Relaxed surfaces of Sr2NaCo8Al6Si2 (P4/mmm)

Miller indices refer to the conventional cell with roughly a = 4.0 Å, c = 19.8 Å. A slab's termination, or an adsorbate's site, needn't be the most stable one. Unless it was free, the lattice is the bulk crystal's, which may come from another functional.

A (001) slab (6 Al, 8 Co, 1 Na, 2 Si and 2 Sr atoms), relaxed in r2SCAN with the first 11 atoms held:
19
Lattice="3.9601 0 0 0 3.9601 0 0 0 32.2123" pbc="T T F"
Co 1.98 0 13.173
Co 0 1.98 13.173
Al 0 0 14.604
Al 1.98 1.98 14.604
Co 1.98 0 16.036
Co 0 1.98 16.036
Al 0 0 17.451
Al 1.98 1.98 17.524
Co 1.98 0 18.944
Co 0 1.98 18.944
Si 0 0 20.095
Sr 1.98 1.98 7.736
Si 0 0 9.096
Co 1.98 0 10.273
Co 0 1.98 10.273
Al 0 0 11.749
Al 1.98 1.98 11.679
Sr 1.98 1.98 21.517
Na 0 0 24.5

A (101) slab (18 Al, 24 Co, 3 Na, 6 Si and 6 Sr atoms, net moment 0.3 μB), relaxed in r2SCAN with the first 24 atoms held:
57
Lattice="3.9601 0 0 0 20.2078 0 0 0 27.5374" pbc="T T F"
Al 0 1.239 11.552
Sr 1.98 11.497 11.583
Co 1.98 2.703 11.845
Si 0 3.832 12.071
Co 0 14.012 12.086
Al 1.98 15.405 12.364
Co 0 16.864 12.656
Na 0 8.164 12.936
Al 1.98 18.268 12.936
Co 0 19.671 13.217
Al 1.98 0.923 13.508
Co 0 2.315 13.787
Si 0 12.495 13.802
Co 1.98 13.624 14.028
Sr 1.98 4.83 14.289
Al 0 15.089 14.32
Co 1.98 16.476 14.598
Al 0 17.88 14.878
Co 1.98 19.283 15.158
Al 0 0.463 15.436
Sr 1.98 10.721 15.467
Co 1.98 1.927 15.728
Si 0 3.056 15.954
Co 0 13.236 15.969
Sr 1.98 12.874 7.465
Co 0 14.929 8.325
Al 1.98 16.26 8.432
Co 0 17.658 8.762
Na 0 9.215 8.935
Al 1.98 19.078 9.003
Co 0 0.277 9.323
Al 1.98 1.696 9.56
Si 0 13.321 9.895
Co 0 2.982 9.976
Sr 1.98 5.31 10.061
Co 1.98 14.421 10.161
Al 0 15.922 10.463
Co 1.98 17.268 10.738
Al 0 18.684 10.96
Co 1.98 20.068 11.297
Al 1.98 14.657 16.241
Co 0 16.08 16.518
Al 1.98 17.471 16.827
Na 0 7.451 16.906
Co 0 18.879 17.078
Al 1.98 0.091 17.371
Co 0 1.503 17.665
Si 0 11.823 17.772
Co 1.98 12.87 17.847
Sr 1.98 3.897 18.307
Al 0 14.316 18.293
Co 1.98 15.68 18.443
Al 0 17.053 18.837
Co 1.98 18.476 19.003
Al 0 19.767 19.394
Co 1.98 1.04 19.563
Si 0 2.007 19.925

A (102) slab (18 Al, 24 Co, 3 Na, 6 Si and 6 Sr atoms, net moment 0.5 μB), relaxed in r2SCAN with the first 27 atoms held:
57
Lattice="3.9601 0 0 0 21.3402 0 0 0 29.1935" pbc="T T F"
Na 0 6.261 12.101
Al 0 16.931 12.101
Co 0 12.166 12.329
Co 1.98 18.26 12.632
Sr 1.98 2.737 12.825
Al 1.98 13.485 12.856
Al 0 19.574 13.157
Co 0 14.867 13.409
Si 0 10.362 13.74
Co 1.98 20.96 13.712
Al 1.98 16.196 13.94
Si 0 0.69 14.139
Co 1.98 11.432 14.168
Co 0 17.525 14.471
Al 0 12.818 14.722
Al 1.98 18.907 15.023
Sr 1.98 8.315 15.055
Co 1.98 14.132 15.247
Co 0 20.226 15.55
Na 0 4.791 15.778
Al 0 15.461 15.778
Co 0 10.697 16.006
Co 1.98 16.79 16.31
Sr 1.98 1.267 16.502
Al 1.98 12.015 16.533
Al 0 18.104 16.835
Co 0 13.397 17.086
Sr 1.98 12.026 7.513
Na 0 8.429 8.288
Co 0 13.794 8.797
Al 1.98 15.078 9.135
Co 0 16.37 9.739
Si 0 11.919 10.023
Al 1.98 17.714 10.219
Co 1.98 12.938 10.497
Co 0 19.028 10.799
Al 0 14.344 11.083
Al 1.98 20.373 11.296
Sr 1.98 9.857 11.358
Co 1.98 15.608 11.593
Co 0 0.277 11.929
Co 1.98 19.479 17.391
Si 0 8.977 17.528
Al 1.98 14.704 17.623
Co 1.98 9.987 17.797
Si 0 20.555 17.84
Co 0 16.041 18.126
Al 0 11.332 18.494
Al 1.98 17.379 18.673
Co 1.98 12.646 18.888
Co 0 18.707 19.228
Al 0 13.925 19.53
Co 1.98 15.29 19.949
Sr 1.98 20.924 20.258
Al 0 16.485 20.57
Co 1.98 17.907 21.01
Si 0 18.8 21.538

A (103) slab (24 Al, 32 Co, 4 Na, 8 Si and 8 Sr atoms, net moment 0.7 μB), relaxed in r2SCAN with the first 54 atoms held:
76
Lattice="3.9601 0 0 0 23.1044 0 0 0 33.6613" pbc="T T F"
Co 0 17.205 11.986
Co 1.98 13.732 12.212
Co 0 10.219 12.415
Al 1.98 18.481 12.751
Al 0 14.959 12.948
Al 1.98 11.437 13.145
Si 0 8.214 13.521
Co 0 19.699 13.482
Co 1.98 16.187 13.684
Co 0 12.714 13.911
Co 1.98 9.201 14.113
Al 0 17.4 14.412
Sr 1.98 5.983 14.493
Na 0 2.389 14.647
Al 1.98 13.941 14.647
Sr 1.98 21.899 14.8
Al 0 10.482 14.881
Co 1.98 18.681 15.18
Co 0 15.169 15.383
Co 1.98 11.695 15.609
Co 0 8.183 15.812
Si 0 19.669 15.772
Al 1.98 16.445 16.148
Al 0 12.923 16.345
Al 1.98 9.401 16.542
Si 0 6.177 16.918
Co 0 17.663 16.878
Co 1.98 14.151 17.081
Co 0 10.677 17.307
Co 1.98 7.165 17.51
Al 0 15.364 17.808
Sr 1.98 3.947 17.889
Na 0 0.353 18.043
Al 1.98 11.905 18.043
Sr 1.98 19.863 18.197
Al 0 8.446 18.278
Co 1.98 16.645 18.576
Co 0 13.132 18.779
Co 1.98 9.659 19.005
Co 0 6.147 19.208
Si 0 17.632 19.168
Al 1.98 14.409 19.544
Al 0 10.887 19.741
Al 1.98 7.365 19.938
Si 0 4.141 20.314
Co 0 15.627 20.274
Co 1.98 12.114 20.477
Co 0 8.641 20.704
Co 1.98 5.129 20.906
Al 0 13.328 21.205
Al 1.98 9.869 21.44
Na 0 21.421 21.44
Sr 1.98 17.826 21.593
Al 0 6.409 21.674
Sr 1.98 10.859 7.685
Co 0 12.376 9.182
Al 1.98 13.574 9.721
Si 0 10.323 10.108
Co 0 14.769 10.52
Co 1.98 11.272 10.746
Sr 1.98 8.113 11.09
Al 1.98 16.023 11.209
Al 0 12.551 11.524
Co 1.98 14.609 21.975
Co 0 11.096 22.152
Co 1.98 7.625 22.36
Si 0 15.558 22.59
Al 1.98 12.325 22.91
Al 0 8.784 23.19
Co 0 13.546 23.661
Co 1.98 10.058 23.837
Al 0 11.15 24.634
Na 0 19.3 24.69
Sr 1.98 15.589 25.085
Co 1.98 12.482 25.293
Si 0 13.268 25.968

A (100) slab (18 Al, 24 Co, 3 Na, 6 Si and 6 Sr atoms, net moment 0.1 μB), relaxed in r2SCAN with the first 19 atoms held:
57
Lattice="3.9601 0 0 0 19.816 0 0 0 25.3002" pbc="T T F"
Al 1.98 0 11.66
Co 0 1.431 11.66
Al 1.98 2.92 11.66
Co 0 4.339 11.66
Sr 1.98 6.904 11.66
Sr 1.98 12.912 11.66
Co 0 15.476 11.66
Al 1.98 16.896 11.66
Co 0 18.385 11.66
Al 0 0 13.64
Co 1.98 1.431 13.64
Al 0 2.846 13.64
Co 1.98 4.339 13.64
Si 0 5.491 13.64
Na 0 9.908 13.64
Si 0 14.325 13.64
Co 1.98 15.476 13.64
Al 0 16.97 13.64
Co 1.98 18.385 13.64
Sr 1.98 6.403 7.375
Sr 1.98 13.413 7.375
Al 1.98 0 7.64
Al 1.98 2.871 7.639
Al 1.98 16.945 7.639
Co 0 1.437 7.689
Co 0 18.379 7.689
Co 0 4.195 7.795
Co 0 15.621 7.795
Na 0 9.908 9.291
Al 0 0 9.642
Co 1.98 1.423 9.701
Al 0 2.799 9.697
Co 1.98 4.324 9.696
Si 0 5.457 9.654
Si 0 14.359 9.654
Co 1.98 15.492 9.696
Al 0 17.017 9.697
Co 1.98 18.393 9.701
Al 1.98 0 15.631
Co 0 1.427 15.6
Al 1.98 2.879 15.609
Co 0 4.326 15.618
Co 0 15.49 15.618
Al 1.98 16.937 15.609
Co 0 18.388 15.6
Sr 1.98 6.86 15.74
Sr 1.98 12.956 15.74
Co 1.98 1.426 17.567
Co 1.98 4.274 17.555
Co 1.98 15.542 17.555
Co 1.98 18.39 17.567
Al 0 0 17.683
Al 0 2.782 17.691
Si 0 5.308 17.706
Si 0 14.508 17.706
Al 0 17.034 17.691
Na 0 9.908 17.806

A (112) slab (24 Al, 32 Co, 4 Na, 8 Si and 8 Sr atoms), relaxed in r2SCAN with the first 26 atoms held:
76
Lattice="5.6004 0 0 0 20.5922 0 0 0 25.8865" pbc="T T F"
Co 1.4 3.034 11.429
Co 4.2 3.034 11.429
Na 2.8 8.773 11.596
Al 0 19.069 11.596
Al 2.8 19.069 11.596
Co 1.4 14.512 11.763
Co 4.2 14.512 11.763
Al 0 1.216 12.37
Al 2.8 1.286 12.39
Sr 0 11.663 12.413
Co 1.4 17.311 12.554
Co 4.2 17.311 12.554
Si 2.8 13.023 12.797
Si 0 3.761 13.089
Co 1.4 20.066 13.333
Co 4.2 20.066 13.333
Sr 2.8 5.121 13.474
Al 0 15.498 13.497
Al 2.8 15.568 13.516
Co 1.4 2.272 14.123
Co 4.2 2.272 14.123
Na 0 8.011 14.291
Al 0 18.307 14.291
Al 2.8 18.307 14.291
Co 1.4 13.751 14.458
Co 4.2 13.751 14.458
Sr 2.8 6.045 7.337
Si 0 4.801 7.372
Co 1.371 1.271 7.891
Co 4.229 1.271 7.891
Al 2.8 17.044 8.196
Al 0 17.06 8.184
Co 1.388 3.574 8.606
Co 4.213 3.574 8.606
Al 0 19.965 8.773
Al 2.8 19.965 8.765
Na 0 9.424 8.859
Co 1.373 15.39 9.109
Co 4.227 15.39 9.109
Sr 2.8 12.657 9.52
Al 2.8 1.92 9.74
Al 0 2.016 9.78
Co 1.404 18.183 9.785
Co 4.197 18.183 9.785
Si 0 13.844 10.059
Si 2.8 4.445 10.254
Sr 0 5.757 10.517
Co 1.4 0.206 10.649
Co 4.2 0.206 10.649
Al 2.8 16.309 10.811
Al 0 16.39 10.826
Al 2.8 0.395 15.06
Al 0 0.475 15.075
Co 1.4 16.578 15.237
Co 4.2 16.578 15.237
Sr 2.8 11.028 15.369
Si 0 12.339 15.632
Si 2.8 2.94 15.828
Al 2.8 14.768 16.106
Al 0 14.864 16.147
Co 1.397 19.194 16.102
Co 4.204 19.194 16.102
Sr 0 4.127 16.366
Co 1.427 1.394 16.777
Co 4.174 1.394 16.777
Na 2.8 7.361 17.028
Al 0 17.412 17.122
Al 2.8 17.411 17.114
Co 1.412 13.21 17.28
Co 4.188 13.21 17.281
Al 0 20.333 17.691
Al 2.8 20.316 17.702
Co 1.429 15.514 17.995
Co 4.172 15.513 17.995
Sr 0 10.74 18.549
Si 2.8 11.983 18.514

A (113) slab (24 Al, 32 Co, 4 Na, 8 Si and 8 Sr atoms), relaxed in r2SCAN with the first 31 atoms held:
76
Lattice="5.6004 0 0 2.8002 21.5231 0 0 0 25.5629" pbc="T T F"
Co 4.2 20.108 10.837
Co 7.001 20.108 10.837
Si 5.6 2.87 11.132
Co 4.2 13.702 11.162
Co 7.001 13.702 11.162
Sr 5.6 10.795 11.45
Al 2.8 18.244 11.567
Al 5.6 18.244 11.567
Sr 2.8 4.171 11.684
Co 1.4 1.263 11.972
Co 4.2 1.263 11.972
Si 2.8 12.096 12.002
Co 4.2 16.38 12.298
Co 7.001 16.38 12.298
Al 2.8 20.932 12.707
Al 5.6 20.865 12.678
Na 5.6 6.936 12.856
Al 2.8 14.531 13.034
Al 5.6 14.463 13.006
Co 4.2 19.016 13.415
Co 7.001 19.016 13.415
Si 2.8 1.777 13.71
Co 4.2 12.61 13.741
Co 7.001 12.61 13.741
Sr 2.8 9.702 14.029
Al 2.8 17.151 14.145
Al 5.6 17.151 14.145
Sr 5.6 3.078 14.262
Co 1.4 0.17 14.55
Co 4.2 0.17 14.55
Si 5.6 11.003 14.58
Na 5.6 9.285 7.822
Al 2.8 16.683 7.941
Al 5.6 16.707 7.929
Co 1.426 0.026 8.257
Co 4.174 0.026 8.257
Si 2.8 3.729 8.458
Sr 5.6 4.976 8.551
Co 4.232 14.931 8.64
Co 6.969 14.931 8.64
Sr 2.8 12.179 8.708
Al 2.8 19.528 8.878
Al 5.6 19.53 8.876
Co 1.4 2.25 9.35
Co 4.2 2.25 9.35
Si 5.6 13.274 9.382
Co 4.197 17.621 9.653
Co 7.004 17.621 9.653
Na 2.8 8.017 10.015
Al 5.6 0.42 10.166
Al 2.8 0.498 10.208
Al 2.8 15.614 10.441
Al 5.6 15.698 10.466
Co 4.202 15.302 14.863
Co 6.999 15.302 14.863
Al 2.8 19.703 15.248
Al 5.6 19.783 15.274
Na 2.801 5.93 15.547
Al 2.8 13.388 15.499
Al 5.601 13.459 15.542
Co 4.203 17.78 16.057
Co 6.998 17.78 16.057
Si 5.6 0.606 16.328
Co 4.193 11.628 16.359
Co 7.008 11.628 16.359
Al 2.8 15.87 16.83
Al 5.6 15.872 16.829
Sr 2.8 1.676 16.995
Co 4.17 20.47 17.084
Co 7.031 20.47 17.084
Sr 5.601 8.928 17.164
Si 2.8 10.15 17.272
Co 4.175 13.855 17.449
Co 7.026 13.855 17.449
Al 2.8 18.688 17.785
Al 5.6 18.711 17.773

A (113) slab (24 Al, 32 Co, 4 Na, 8 Si and 8 Sr atoms, net moment 2.8 μB), relaxed in r2SCAN with the first 28 atoms held:
76
Lattice="5.6004 0 0 2.8002 21.5231 0 0 0 26.5218" pbc="T T F"
Co 4.2 15.287 11.413
Co 7.001 15.287 11.413
Al 2.8 19.772 11.794
Al 5.6 19.839 11.822
Na 2.8 5.843 11.972
Al 2.8 13.37 12.121
Al 5.6 13.438 12.15
Co 4.2 17.923 12.53
Co 7.001 17.923 12.53
Si 5.6 0.684 12.826
Co 4.2 11.517 12.856
Co 7.001 11.517 12.856
Sr 5.6 8.609 13.144
Al 2.8 16.058 13.261
Al 5.6 16.058 13.261
Sr 2.8 1.985 13.378
Si 2.8 9.91 13.696
Co 4.2 20.6 13.666
Co 7.001 20.6 13.666
Co 4.2 14.194 13.991
Co 7.001 14.194 13.991
Al 2.8 18.746 14.4
Al 5.6 18.679 14.372
Na 5.6 4.75 14.55
Al 2.8 12.345 14.728
Al 5.6 12.277 14.699
Co 4.2 16.83 15.109
Co 7.001 16.83 15.109
Co 4.13 14.243 7.599
Co 7.102 14.259 7.626
Sr 5.6 11.358 7.773
Al 2.8 18.166 8.102
Al 5.593 18.188 8.086
Si 2.799 12.395 8.364
Co 4.216 16.391 8.764
Co 6.982 16.402 8.779
Al 5.603 20.914 9.267
Na 5.601 7.202 9.397
Al 2.792 20.918 9.369
Al 5.612 14.496 9.549
Al 2.801 14.62 9.624
Co 4.205 19.068 9.869
Co 6.992 19.062 9.86
Si 2.8 1.754 10.215
Co 7.018 12.64 10.25
Co 4.173 12.65 10.244
Sr 5.6 2.939 10.443
Sr 2.797 9.843 10.483
Al 2.8 17.166 10.649
Al 5.599 17.156 10.654
Co 1.401 0.178 11.077
Co 4.191 0.187 11.094
Si 5.599 11.047 11.082
Co 1.399 10.397 15.484
Co 4.203 10.394 15.482
Si 5.605 21.03 15.462
Al 2.797 14.932 15.843
Al 5.598 14.947 15.834
Sr 2.803 7.631 16.025
Sr 5.603 0.693 16.058
Si 5.604 8.835 16.271
Co 4.191 19.416 16.282
Co 7.023 19.416 16.296
Co 4.207 13.126 16.608
Co 6.99 13.128 16.608
Al 2.812 17.415 16.922
Al 5.577 17.547 16.962
Na 2.821 3.354 17.116
Al 2.801 11.323 17.225
Al 5.599 11.336 17.277
Co 4.22 15.533 17.822
Co 6.959 15.552 17.861
Si 2.81 19.629 18.168
Sr 5.611 20.701 18.758
Co 4.148 17.809 18.904
Co 7.036 17.816 18.857

A (111) slab (24 Al, 32 Co, 4 Na, 8 Si and 8 Sr atoms, net moment 0.6 μB), relaxed in r2SCAN with the first 28 atoms held:
76
Lattice="5.6004 0 0 2.8002 20.0128 0 0 0 26.2904" pbc="T T F"
Co 1.4 3.709 11.08
Co 4.2 3.709 11.08
Si 2.8 13.792 11.091
Al 5.6 16.338 11.45
Al 2.8 16.411 11.461
Al 2.8 19.229 11.859
Al 5.6 19.229 11.859
Al 5.6 2.035 12.257
Al 2.8 2.107 12.268
Si 5.6 4.653 12.627
Co 4.2 14.737 12.638
Co 7.001 14.737 12.638
Sr 2.8 6.053 12.825
Co 4.2 17.616 13.045
Co 7.001 17.616 13.045
Na 5.6 9.027 13.245
Co 1.4 0.438 13.446
Co 4.2 0.438 13.446
Sr 2.8 12.001 13.666
Co 1.4 3.317 13.853
Co 4.2 3.317 13.853
Si 5.6 13.4 13.863
Al 2.8 15.947 14.223
Al 5.6 16.019 14.233
Al 2.8 18.837 14.632
Al 5.6 18.837 14.632
Al 2.8 1.643 15.03
Al 5.6 1.715 15.04
Na 5.607 10.138 7.641
Co 1.357 1.394 7.824
Co 4.222 1.38 7.808
Sr 2.804 13.214 7.841
Co 1.442 3.768 8.131
Co 4.156 3.786 8.101
Si 5.604 14.317 8.248
Al 5.606 16.807 8.739
Al 2.798 16.753 8.814
Al 2.797 19.704 8.994
Al 5.596 19.706 8.96
Al 2.805 2.346 9.532
Al 5.591 2.478 9.549
Si 2.798 4.905 9.673
Sr 5.599 6.201 9.693
Co 7.004 15.148 9.833
Co 4.201 15.161 9.844
Na 2.796 9.473 10.192
Co 4.207 18.06 10.196
Co 6.995 18.064 10.201
Co 1.399 0.798 10.691
Co 4.203 0.798 10.692
Sr 5.601 12.446 10.808
Si 2.799 4.23 15.448
Co 4.185 14.339 15.397
Co 7.019 14.34 15.413
Sr 5.599 5.571 15.701
Co 4.202 17.253 15.797
Co 6.998 17.254 15.802
Na 2.802 8.6 16.093
Co 4.193 19.996 16.287
Co 7.009 19.999 16.294
Co 1.4 2.876 16.673
Co 4.203 2.866 16.662
Sr 5.6 11.862 16.769
Si 2.809 13.141 16.816
Al 5.591 15.564 16.932
Al 2.802 15.704 16.957
Al 2.808 18.355 17.524
Al 5.593 18.358 17.498
Al 2.798 1.274 17.683
Al 5.605 1.227 17.764
Si 5.605 3.715 18.263
Co 4.15 14.275 18.366
Co 7.036 14.256 18.413
Sr 2.804 4.772 18.671
Co 4.237 16.655 18.671
Co 6.967 16.669 18.677
